Relaxed crystal structures

BaLaO2 (P-6m2), relaxed in r2SCAN:
{"group": "P-6m2", "cell": {"a": 3.684, "c": 6.425}, "sites": [["Ba", "1a", 0, 0, 0], ["La", "1d", "1/3", "2/3", 0.5], ["O", "2i", "2/3", "1/3", 0.2655]]}

BaLaO2 (P-3m1), relaxed in r2SCAN:
{"group": "P-3m1", "cell": {"a": 3.946, "c": 13.279}, "sites": [["La", "2d", "1/3", "2/3", 0.1169], ["O", "2d", "1/3", "2/3", 0.9327], ["O", "2c", 0, 0, 0.2332], ["Ba", "2d", "1/3", "2/3", 0.6528]]}

BaLaO2 (P-3m1), relaxed in r2SCAN:
{"group": "P-3m1", "cell": {"a": 3.945, "c": 130.019}, "sites": [["O", "2d", "1/3", "2/3", 0.0069], ["La", "2d", "2/3", "1/3", 0.0119], ["O", "2c", 0, 0, 0.0238], ["Ba", "2d", "1/3", "2/3", 0.0358], ["O", "2d", "2/3", "1/3", 0.0478], ["La", "2c", 0, 0, 0.0597], ["O", "2d", "1/3", "2/3", 0.0647], ["O", "2c", 0, 0, 0.0785], ["La", "2d", "1/3", "2/3", 0.0835], ["O", "2d", "2/3", "1/3", 0.0954], ["Ba", "2c", 0, 0, 0.1074], ["O", "2d", "1/3", "2/3", 0.1194], ["La", "2d", "2/3", "1/3", 0.1312], ["O", "2c", 0, 0, 0.1363], ["O", "2d", "2/3", "1/3", 0.15], ["La", "2c", 0, 0, 0.1551], ["O", "2d", "1/3", "2/3", 0.167], ["Ba", "2d", "2/3", "1/3", 0.179], ["O", "2c", 0, 0, 0.191], ["La", "2d", "1/3", "2/3", 0.2028], ["O", "2d", "2/3", "1/3", 0.2079], ["O", "2d", "1/3", "2/3", 0.2216], ["La", "2d", "2/3", "1/3", 0.2267], ["O", "2c", 0, 0, 0.2386], ["Ba", "2d", "1/3", "2/3", 0.2506], ["O", "2d", "2/3", "1/3", 0.2626], ["La", "2c", 0, 0, 0.2744], ["O", "2d", "1/3", "2/3", 0.2795], ["O", "2c", 0, 0, 0.2932], ["La", "2d", "1/3", "2/3", 0.2983], ["O", "2d", "2/3", "1/3", 0.3102], ["Ba", "2c", 0, 0, 0.322], ["O", "2d", "1/3", "2/3", 0.3354], ["La", "2d", "2/3", "1/3", 0.3454], ["O", "2c", 0, 0, 0.3533], ["Ba", "2d", "1/3", "2/3", 0.3681], ["Ba", "2d", "2/3", "1/3", 0.3985], ["Ba", "2d", "1/3", "2/3", 0.4277], ["Ba", "2d", "2/3", "1/3", 0.4568], ["Ba", "2d", "1/3", "2/3", 0.4857]]}

BaLaO2 (P21/m), relaxed in r2SCAN:
{"group": "P2_1/m", "cell": {"a": 10.772, "b": 3.724, "c": 46.088, "beta": 99.14}, "sites": [["Ba", "2e", 0.7768, 0.25, 0.0402], ["La", "2e", 0.4371, 0.25, 0.0309], ["La", "2e", 0.9048, 0.25, 0.9682], ["O", "2e", 0.681, 0.25, 0.9509], ["O", "2e", 0.1232, 0.25, 0.9952], ["O", "2e", 0.0504, 0.25, 0.0598], ["O", "2e", 0.4167, 0.25, 0.9784], ["Ba", "2e", 0.9674, 0.25, 0.3163], ["La", "2e", 0.6268, 0.25, 0.3054], ["La", "2e", 0.0932, 0.25, 0.2453], ["O", "2e", 0.8683, 0.25, 0.227], ["O", "2e", 0.3063, 0.25, 0.2725], ["O", "2e", 0.2203, 0.25, 0.3384], ["O", "2e", 0.6031, 0.25, 0.2551], ["Ba", "2e", 0.5911, 0.25, 0.7624], ["La", "2e", 0.2468, 0.25, 0.7551], ["La", "2e", 0.7183, 0.25, 0.6903], ["O", "2e", 0.492, 0.25, 0.6805], ["O", "2e", 0.936, 0.25, 0.7179], ["O", "2e", 0.8614, 0.25, 0.7827], ["O", "2e", 0.2266, 0.25, 0.7031], ["Ba", "2e", 0.3161, 0.25, 0.0982], ["La", "2e", 0.9896, 0.25, 0.1075], ["La", "2e", 0.5412, 0.25, 0.1702], ["O", "2e", 0.3412, 0.25, 0.1877], ["O", "2e", 0.7231, 0.25, 0.143], ["O", "2e", 0.5626, 0.25, 0.0786], ["O", "2e", 0.0401, 0.25, 0.1599], ["Ba", "2e", 0.1279, 0.25, 0.822], ["La", "2e", 0.8006, 0.25, 0.8305], ["La", "2e", 0.3544, 0.25, 0.8935], ["O", "2e", 0.1535, 0.25, 0.9106], ["O", "2e", 0.5361, 0.25, 0.8663], ["O", "2e", 0.3751, 0.25, 0.8019], ["O", "2e", 0.8518, 0.25, 0.8831], ["Ba", "2e", 0.5121, 0.25, 0.3701], ["Ba", "2e", 0.1949, 0.75, 0.3874], ["Ba", "2e", 0.8562, 0.25, 0.4196], ["Ba", "2e", 0.5116, 0.75, 0.4553], ["Ba", "2e", 0.1674, 0.25, 0.4841]]}

BaLaO2 (Fd-3m), relaxed in r2SCAN:
{"group": "Fd-3m", "origin": 2, "cell": {"a": 10.651}, "sites": [["Ba", "16c", 0, 0, 0], ["La", "16d", 0.5, 0.5, 0.5], ["O", "32e", 0.2641, 0.2641, 0.2641]]}

BaLaO2 (C2/m), relaxed in r2SCAN:
{"group": "C2/m", "cell": {"a": 6.869, "b": 11.983, "c": 12.943, "beta": 99.62}, "sites": [["O", "4i", 0.693, 0, 0.0684], ["O", "8j", 0.6882, 0.3358, 0.0725], ["La", "4i", 0.3902, 0, 0.1251], ["La", "8j", 0.3627, 0.3286, 0.1189], ["O", "8j", 0.0791, 0.3339, 0.2352], ["Ba", "4i", 0.7888, 0, 0.3813], ["Ba", "8j", 0.787, 0.312, 0.3671], ["O", "4h", 0, 0.1689, 0.5]]}

BaLaO2 (Pm), relaxed in r2SCAN:
{"group": "Pm", "cell": {"a": 12.698, "b": 3.715, "c": 38.339, "beta": 90.02}, "sites": [["Ba", "1a", 0, 0, 0], ["Ba", "1a", 0.0004, 0, 0.7201], ["Ba", "1a", 0.0049, 0, 0.5279], ["Ba", "1a", 0.0155, 0, 0.2816], ["Ba", "1a", 0.2533, 0, 0.4652], ["Ba", "1a", 0.5013, 0, 0.4051], ["Ba", "1a", 0.7471, 0, 0.3447], ["Ba", "1a", 0.7854, 0, 0.5843], ["Ba", "1a", 0.7918, 0, 0.8607], ["Ba", "1a", 0.7947, 0, 0.1395], ["Ba", "1b", 0.0347, 0.5, 0.3942], ["Ba", "1b", 0.2762, 0.5, 0.5786], ["Ba", "1b", 0.2858, 0.5, 0.3311], ["Ba", "1b", 0.2907, 0.5, 0.1399], ["Ba", "1b", 0.2911, 0.5, 0.8604], ["Ba", "1b", 0.4972, 0.5, 0.7211], ["Ba", "1b", 0.4999, 0.5, 0.9998], ["Ba", "1b", 0.5082, 0.5, 0.2765], ["Ba", "1b", 0.5421, 0.5, 0.5154], ["Ba", "1b", 0.7888, 0.5, 0.4552], ["La", "1a", 0.032, 0, 0.6266], ["La", "1a", 0.0344, 0, 0.907], ["La", "1a", 0.0361, 0, 0.1873], ["La", "1a", 0.259, 0, 0.7698], ["La", "1a", 0.2601, 0, 0.0492], ["La", "1a", 0.5309, 0, 0.6315], ["La", "1a", 0.5313, 0, 0.9097], ["La", "1a", 0.5329, 0, 0.1881], ["La", "1a", 0.7577, 0, 0.0467], ["La", "1a", 0.7576, 0, 0.7682], ["La", "1b", 0.0306, 0.5, 0.8114], ["La", "1b", 0.0317, 0.5, 0.0908], ["La", "1b", 0.256, 0.5, 0.6733], ["La", "1b", 0.2574, 0.5, 0.9535], ["La", "1b", 0.2598, 0.5, 0.2334], ["La", "1b", 0.5334, 0.5, 0.8139], ["La", "1b", 0.5337, 0.5, 0.0925], ["La", "1b", 0.7603, 0.5, 0.6728], ["La", "1b", 0.7607, 0.5, 0.951], ["La", "1b", 0.7616, 0.5, 0.2296], ["O", "1a", 0.1621, 0, 0.8262], ["O", "1a", 0.1629, 0, 0.1053], ["O", "1a", 0.2235, 0, 0.6314], ["O", "1a", 0.2233, 0, 0.9111], ["O", "1a", 0.2248, 0, 0.1903], ["O", "1a", 0.3102, 0, 0.2738], ["O", "1a", 0.321, 0, 0.7106], ["O", "1a", 0.323, 0, 0.99], ["O", "1a", 0.4676, 0, 0.8505], ["O", "1a", 0.469, 0, 0.1294], ["O", "1a", 0.5684, 0, 0.7716], ["O", "1a", 0.5687, 0, 0.0504], ["O", "1a", 0.6252, 0, 0.6856], ["O", "1a", 0.6276, 0, 0.2433], ["O", "1a", 0.6295, 0, 0.9658], ["O", "1a", 0.8588, 0, 0.2113], ["O", "1a", 0.8607, 0, 0.6545], ["O", "1a", 0.8626, 0, 0.9334], ["O", "1a", 0.9278, 0, 0.7947], ["O", "1a", 0.9285, 0, 0.0738], ["O", "1b", 0.0674, 0.5, 0.6699], ["O", "1b", 0.0687, 0.5, 0.9497], ["O", "1b", 0.0701, 0.5, 0.2303], ["O", "1b", 0.1275, 0.5, 0.7554], ["O", "1b", 0.1285, 0.5, 0.0348], ["O", "1b", 0.3612, 0.5, 0.7877], ["O", "1b", 0.3618, 0.5, 0.0669], ["O", "1b", 0.4303, 0.5, 0.928], ["O", "1b", 0.4336, 0.5, 0.2081], ["O", "1b", 0.4349, 0.5, 0.6503], ["O", "1b", 0.6626, 0.5, 0.8953], ["O", "1b", 0.6645, 0.5, 0.6179], ["O", "1b", 0.6668, 0.5, 0.1755], ["O", "1b", 0.7221, 0.5, 0.8105], ["O", "1b", 0.7225, 0.5, 0.0894], ["O", "1b", 0.8231, 0.5, 0.7318], ["O", "1b", 0.8242, 0.5, 0.0105], ["O", "1b", 0.9643, 0.5, 0.5889], ["O", "1b", 0.9682, 0.5, 0.8709], ["O", "1b", 0.9707, 0.5, 0.1505]]}

BaLaO2 (P63/mmc), relaxed in r2SCAN:
{"group": "P6_3/mmc", "cell": {"a": 3.784, "c": 12.627}, "sites": [["La", "2a", 0, 0, 0], ["Ba", "2d", "1/3", "2/3", 0.75], ["O", "4f", "1/3", "2/3", 0.0964]]}

BaLaO2 (C2/m), relaxed in r2SCAN:
{"group": "I2/m", "cell": {"a": 14.823, "b": 3.713, "c": 13.522, "beta": 94.91}, "sites": [["La", "4i", 0.4181, 0, 0.1296], ["La", "4i", 0.8179, 0, 0.355], ["O", "4i", 0.1115, 0, 0.2523], ["O", "4i", 0.7804, 0, 0.1674], ["O", "4i", 0.5692, 0, 0.188], ["O", "4i", 0.8572, 0, 0.5299], ["Ba", "4i", 0.6994, 0, 0.6356], ["Ba", "4i", 0.9505, 0, 0.1477]]}

BaLaO2 (P2/m), relaxed in r2SCAN:
{"group": "P2/m", "cell": {"a": 12.726, "b": 3.733, "c": 11.452, "beta": 75.92}, "sites": [["La", "1c", 0, 0, 0.5], ["La", "1e", 0.5, 0.5, 0], ["La", "2n", 0.2567, 0.5, 0.548], ["La", "2m", 0.5242, 0, 0.2929], ["O", "2m", 0.3595, 0, 0.4518], ["O", "2n", 0.1229, 0.5, 0.4028], ["O", "2m", 0.125, 0, 0.6339], ["O", "2n", 0.3555, 0.5, 0.7015], ["O", "2m", 0.3898, 0, 0.938], ["O", "2n", 0.4277, 0.5, 0.2148], ["Ba", "2m", 0.2637, 0, 0.2532], ["Ba", "2n", 0.2403, 0.5, 0.9206], ["Ba", "2n", 0.0013, 0.5, 0.2116]]}

BaLa2O4 (P2/m), relaxed in r2SCAN:
{"group": "P2/m", "cell": {"a": 6.279, "b": 3.778, "c": 6.545, "beta": 106.82}, "sites": [["La", "1a", 0, 0, 0], ["La", "1e", 0.5, 0.5, 0], ["Ba", "1g", 0.5, 0, 0.5], ["O", "2m", 0.7123, 0, 0.1802], ["O", "2n", 0.2397, 0.5, 0.2065]]}

BaLaO2 (R-3m), relaxed in r2SCAN+rVV10:
{"group": "R-3m", "cell": {"a": 3.729, "c": 18.634}, "sites": [["Ba", "3a", 0, 0, 0], ["La", "3b", 0, 0, 0.5], ["O", "6c", 0, 0, 0.2354]]}

BaLaO2 (R-3m), relaxed in r2SCAN:
{"group": "R-3m", "cell": {"a": 3.957, "c": 157.262}, "sites": [["Ba", "3a", 0, 0, 0], ["Ba", "3b", 0, 0, 0.5], ["Ba", "6c", 0, 0, 0.1466], ["Ba", "6c", 0, 0, 0.2843], ["Ba", "6c", 0, 0, 0.3086], ["La", "6c", 0, 0, 0.0685], ["La", "6c", 0, 0, 0.1072], ["La", "6c", 0, 0, 0.2064], ["La", "6c", 0, 0, 0.2451], ["O", "6c", 0, 0, 0.0839], ["O", "6c", 0, 0, 0.1225], ["O", "6c", 0, 0, 0.1769], ["O", "6c", 0, 0, 0.2222], ["O", "6c", 0, 0, 0.2609], ["O", "6c", 0, 0, 0.3918], ["O", "6c", 0, 0, 0.4307], ["O", "6c", 0, 0, 0.4697]]}

BaLaO2 (P-3m1), relaxed in r2SCAN:
{"group": "P-3m1", "cell": {"a": 3.966, "c": 130.705}, "sites": [["Ba", "1a", 0, 0, 0], ["O", "2d", "1/3", "2/3", 0.0119], ["La", "2d", "2/3", "1/3", 0.0236], ["La", "2d", "2/3", "1/3", 0.07], ["La", "2d", "2/3", "1/3", 0.1164], ["La", "2d", "2/3", "1/3", 0.1628], ["La", "2d", "2/3", "1/3", 0.2092], ["O", "2c", 0, 0, 0.0286], ["O", "2c", 0, 0, 0.075], ["O", "2c", 0, 0, 0.1214], ["O", "2c", 0, 0, 0.1678], ["O", "2c", 0, 0, 0.2142], ["O", "2d", "2/3", "1/3", 0.0422], ["O", "2d", "2/3", "1/3", 0.0886], ["O", "2d", "2/3", "1/3", 0.135], ["O", "2d", "2/3", "1/3", 0.1814], ["O", "2d", "2/3", "1/3", 0.2278], ["La", "2c", 0, 0, 0.0472], ["La", "2c", 0, 0, 0.0936], ["La", "2c", 0, 0, 0.14], ["La", "2c", 0, 0, 0.1864], ["La", "2c", 0, 0, 0.2328], ["O", "2d", "1/3", "2/3", 0.0586], ["O", "2d", "1/3", "2/3", 0.105], ["O", "2d", "1/3", "2/3", 0.1514], ["O", "2d", "1/3", "2/3", 0.1978], ["O", "2d", "1/3", "2/3", 0.2445], ["Ba", "2d", "2/3", "1/3", 0.2564], ["O", "2c", 0, 0, 0.2686], ["Ba", "2d", "1/3", "2/3", 0.2805], ["O", "2d", "2/3", "1/3", 0.293], ["Ba", "2c", 0, 0, 0.3046], ["O", "2d", "1/3", "2/3", 0.3176], ["Ba", "2d", "2/3", "1/3", 0.3285], ["O", "2c", 0, 0, 0.3425], ["Ba", "2d", "1/3", "2/3", 0.3525], ["Ba", "2c", 0, 0, 0.3832], ["Ba", "2d", "2/3", "1/3", 0.4122], ["Ba", "2d", "1/3", "2/3", 0.4414], ["Ba", "2d", "2/3", "1/3", 0.4707], ["Ba", "1b", 0, 0, 0.5]]}
